Relaxed surfaces of Cu3Ti3O8 (P4332)

Miller indices refer to the conventional cell with roughly a = 8.4 Å. A slab's termination, or an adsorbate's site, needn't be the most stable one. Unless it was free, the lattice is the bulk crystal's, which may come from another functional.

A (100) slab (24 Cu, 64 O and 24 Ti atoms), relaxed in r2SCAN:
112
Lattice="8.513 0 0 0 8.513 0 0 0 31.3415" pbc="T T F"
O 0.661 0.769 7.822
O 1.325 5.409 7.844
O 4.948 4.939 7.867
O 5.542 1.255 8.041
Cu 1.97 1.996 7.998
Cu 1.015 7.342 8.037
Cu 6.189 6.257 8.094
O 7.211 2.996 8.246
Cu 0.03 4.213 8.189
O 3 7.225 8.168
Cu 4.272 8.486 8.258
O 3.277 3.187 8.441
Ti 3.098 5.415 8.415
Ti 7.442 1.11 8.457
Ti 5.296 3.134 8.495
O 7.479 7.523 8.453
O 3.023 5.115 10.214
O 7.676 1.032 10.266
O 5.123 3.075 10.282
Ti 7.496 7.256 10.422
Ti 3.158 3.207 10.505
O 0.911 7.656 10.55
O 2.998 1.192 10.598
O 7.583 5.472 10.632
O 5.611 7.521 10.568
O 1.196 2.984 10.659
Ti 1.155 0.98 10.786
Cu 2.148 6.395 11.451
Cu 6.388 2.201 11.568
Ti 5.296 7.394 12.334
O 3.067 3.352 12.377
O 7.346 7.298 12.447
Ti 7.339 5.264 12.481
O 5.278 0.91 12.63
Cu 3.233 1.053 12.581
O 1.131 1.22 12.602
Ti 1.129 3.321 12.605
O 7.62 3.332 12.622
O 5.521 5.477 12.601
O 0.958 5.217 12.691
O 3.403 7.279 12.663
Cu 4.315 4.295 13.577
Cu 8.501 8.424 13.68
Ti 5.289 1.08 14.537
O 1.222 3.388 14.508
O 7.623 5.253 14.55
O 5.22 7.576 14.503
O 3.318 0.848 14.564
Cu 7.429 3.198 14.62
Ti 3.274 7.37 14.604
O 7.284 1.123 14.687
Ti 1.008 5.321 14.715
O 1.263 7.288 14.687
O 5.159 2.97 14.75
O 3.086 5.419 14.76
Cu 6.35 6.349 15.641
Cu 2.17 2.092 15.672
Ti 7.511 1.065 16.599
O 5.434 1.163 16.554
O 7.258 3.031 16.627
O 1.236 5.38 16.626
O 3.361 7.226 16.563
Ti 5.246 3.114 16.71
O 5.202 5.105 16.75
Cu 1.091 7.454 16.693
O 0.897 0.996 16.764
O 3.3 3.32 16.81
Ti 3.231 5.336 16.777
O 7.298 7.645 16.806
Cu 0.019 4.167 17.634
Cu 4.205 0.038 17.736
O 7.562 0.961 18.622
O 2.999 1.22 18.712
O 5.117 3.024 18.65
O 3.242 5.167 18.684
Cu 5.287 5.309 18.733
O 7.389 5.476 18.712
O 0.9 7.589 18.691
Ti 7.391 7.577 18.709
Ti 1.182 1.007 18.832
O 1.174 3.041 18.866
O 5.453 7.608 18.936
Ti 3.224 3.138 18.98
Cu 2.132 6.458 19.746
Cu 6.372 2.138 19.862
Ti 7.365 5.237 20.528
O 0.937 1.215 20.681
O 2.909 3.264 20.746
O 5.523 5.448 20.716
O 7.325 7.24 20.654
O 7.609 3.399 20.764
Ti 5.362 7.463 20.808
Ti 1.024 3 20.892
O 0.844 5.288 21.048
O 3.397 7.331 21.032
O 5.497 0.858 21.099
Ti 3.224 7.39 22.818
Ti 5.423 1.159 22.899
O 1.041 3.266 22.861
Ti 1.078 5.367 22.857
O 5.243 7.443 22.872
O 5.521 2.969 23.146
Cu 4.249 4.229 23.056
O 1.31 7.252 23.068
Cu 8.49 8.469 23.124
Cu 2.331 2 23.219
Cu 7.505 3.085 23.276
O 2.978 5.511 23.273
Cu 6.55 6.252 23.315
O 3.572 0.683 23.446
O 7.196 1.152 23.469
O 7.86 5.025 23.492

A (100) slab (24 Cu, 64 O and 24 Ti atoms, net moment 1.3 μB), relaxed in r2SCAN with the first 50 atoms held:
112
Lattice="8.513 0 0 0 8.513 0 0 0 30.3844" pbc="T T F"
O 0.937 7.634 11.54
Ti 1.046 1.083 11.608
Cu 5.358 5.284 11.608
O 3.007 1.191 11.676
O 1.178 3.071 11.715
Ti 3.223 3.192 11.679
O 7.529 5.508 11.721
O 5.495 7.487 11.725
Cu 2.084 6.418 12.604
Cu 6.429 2.161 12.682
O 0.984 1.252 13.566
O 3.018 3.23 13.561
O 5.506 5.447 13.61
O 7.335 7.327 13.571
Ti 5.29 7.449 13.608
Cu 3.155 1.027 13.678
Ti 1.064 3.161 13.749
O 7.576 3.378 13.746
Ti 7.467 5.339 13.678
O 5.359 0.89 13.795
O 0.943 5.206 13.786
O 3.38 7.368 13.791
Cu 4.29 4.301 14.675
Cu 0.033 8.469 14.753
O 1.102 3.366 15.632
O 7.636 5.401 15.636
O 5.199 7.563 15.641
O 3.319 0.879 15.681
Ti 5.32 1.095 15.678
Cu 7.412 3.229 15.749
Ti 3.211 7.43 15.749
Ti 1.033 5.321 15.82
O 1.25 7.322 15.817
O 7.275 1.026 15.866
O 5.24 3.005 15.861
O 3.078 5.442 15.856
Cu 2.172 2.095 16.745
Cu 6.341 6.352 16.823
Ti 7.48 1.064 17.749
O 5.435 1.186 17.712
O 1.238 5.283 17.702
O 3.273 7.261 17.707
O 7.263 3.066 17.751
Ti 5.302 3.174 17.819
Cu 1.101 7.486 17.819
O 0.877 1.145 17.932
O 3.314 3.307 17.927
O 5.194 5.135 17.887
Ti 3.193 5.352 17.89
O 7.411 7.623 17.936
O 1.312 7.179 7.068
Cu 0.018 8.445 7.203
O 0.842 3.48 7.256
O 5.035 7.699 7.349
Cu 7.422 3.289 7.409
O 3.251 0.909 7.557
O 7.223 1.185 7.556
O 5.427 2.998 7.624
O 7.578 5.266 7.552
Ti 5.111 1.09 7.706
Ti 0.909 5.301 7.678
O 3.021 5.498 7.699
Ti 3.144 7.435 7.709
Cu 1.901 2.142 8.089
Cu 6.396 6.591 8.138
Ti 7.54 1.115 9.524
O 5.317 1.193 9.489
Ti 5.328 3.351 9.504
O 1.19 5.251 9.488
O 3.223 7.284 9.501
O 5.172 5.204 9.638
Ti 3.107 5.328 9.61
O 7.302 7.689 9.623
O 0.845 1.299 9.661
O 3.332 3.346 9.656
O 7.179 3.016 9.754
Cu 8.48 4.215 10.569
Cu 4.196 8.508 10.73
Ti 7.579 7.398 11.441
O 7.58 0.931 11.521
O 3.092 5.137 11.529
O 5.125 3.19 11.55
Cu 8.389 4.323 18.771
Cu 4.232 0.04 18.86
O 7.572 0.929 19.783
Ti 1.136 1.004 19.824
O 2.964 1.255 19.827
O 5.13 3.052 19.761
O 3.2 5.109 19.774
Ti 7.419 7.567 19.83
O 0.88 7.656 19.845
Ti 3.354 3.195 19.919
Cu 5.219 5.446 19.931
O 1.077 3.129 20.03
O 7.304 5.47 20.09
O 5.443 7.556 20.154
Ti 1.009 3.318 21.814
O 3.043 3.218 21.925
Ti 7.374 5.329 21.907
O 7.346 7.335 21.938
Ti 5.198 7.577 21.998
O 1.264 1.401 22.051
Cu 2.053 6.464 22.071
Cu 3.262 1.123 22.211
Cu 6.394 2.124 22.189
O 7.635 3.433 22.162
O 0.774 5.191 22.235
O 3.383 7.651 22.206
Cu 4.333 4.486 22.33
Cu 0.049 0.099 22.355
O 5.188 0.838 22.52
O 5.629 5.722 22.684
